Relaxed crystal structures

SiC (Cmc21), relaxed in r2SCAN:
{"group": "Cmc2_1", "cell": {"a": 15.403, "b": 5.34, "c": 5.186}, "sites": [["Si", "4a", 0, 0.3332, 0.072], ["C", "4a", 0, 0.6634, 0.9421], ["Si", "8b", 0.097, 0.8377, 0.074], ["C", "8b", 0.0971, 0.1621, 0.943], ["Si", "8b", 0.2031, 0.3378, 0.9228], ["C", "8b", 0.203, 0.6605, 0.0557]]}

SiC (Aem2), relaxed in PBE:
{"group": "Aem2", "cell": {"a": 5.611, "b": 9.441, "c": 5.072}, "sites": [["Si", "8d", 0.1567, 0.0944, 0.057], ["C", "8d", 0.173, 0.095, 0.4323], ["Si", "4c", 0.3454, 0.25, 0.5581], ["C", "4c", 0.3363, 0.25, 0.9319]]}

SiC (R-3), relaxed in PBE:
{"group": "R-3", "cell": {"a": 12.781, "c": 3.051}, "sites": [["Si", "18f", 0.2475, 0.1971, 0.2298], ["C", "18f", 0.2426, 0.0479, 0.2554]]}

SiC (Pmn21), relaxed in r2SCAN:
{"group": "Pmn2_1", "cell": {"a": 3.084, "b": 8.763, "c": 5.307}, "sites": [["Si", "2a", 0, 0.041, 0.678], ["C", "2a", 0, 0.0352, 0.3254], ["Si", "2a", 0, 0.2603, 0.3216], ["C", "2a", 0, 0.2667, 0.6807], ["Si", "2a", 0.5, 0.3151, 0.8482], ["C", "2a", 0.5, 0.327, 0.1766]]}

SiC (Cmc21), relaxed in r2SCAN:
{"group": "Cmc2_1", "cell": {"a": 3.079, "b": 26.698, "c": 5.103}, "sites": [["Si", "4a", 0, 0.0336, 0.8269], ["C", "4a", 0, 0.0332, 0.1983], ["Si", "4a", 0, 0.5649, 0.326], ["C", "4a", 0, 0.5649, 0.7005], ["Si", "4a", 0, 0.6353, 0.6789], ["C", "4a", 0, 0.6353, 0.3047], ["Si", "4a", 0, 0.1667, 0.1788], ["C", "4a", 0, 0.1669, 0.8071], ["Si", "4a", 0, 0.2336, 0.6796], ["C", "4a", 0, 0.2334, 0.3047]]}

SiC (Cm), relaxed in PBE:
{"group": "Cm", "cell": {"a": 11.366, "b": 3.107, "c": 5.076, "beta": 95.65}, "sites": [["Si", "2a", 0.957, 0, 0.137], ["Si", "2a", 0.7748, 0, 0.8979], ["Si", "2a", 0.2636, 0, 0.3783], ["Si", "2a", 0.5561, 0, 0.6548], ["C", "2a", 0.0701, 0, 0.89], ["C", "2a", 0.2028, 0, 0.0199], ["C", "2a", 0.7152, 0, 0.5443], ["C", "2a", 0.4391, 0, 0.3556]]}
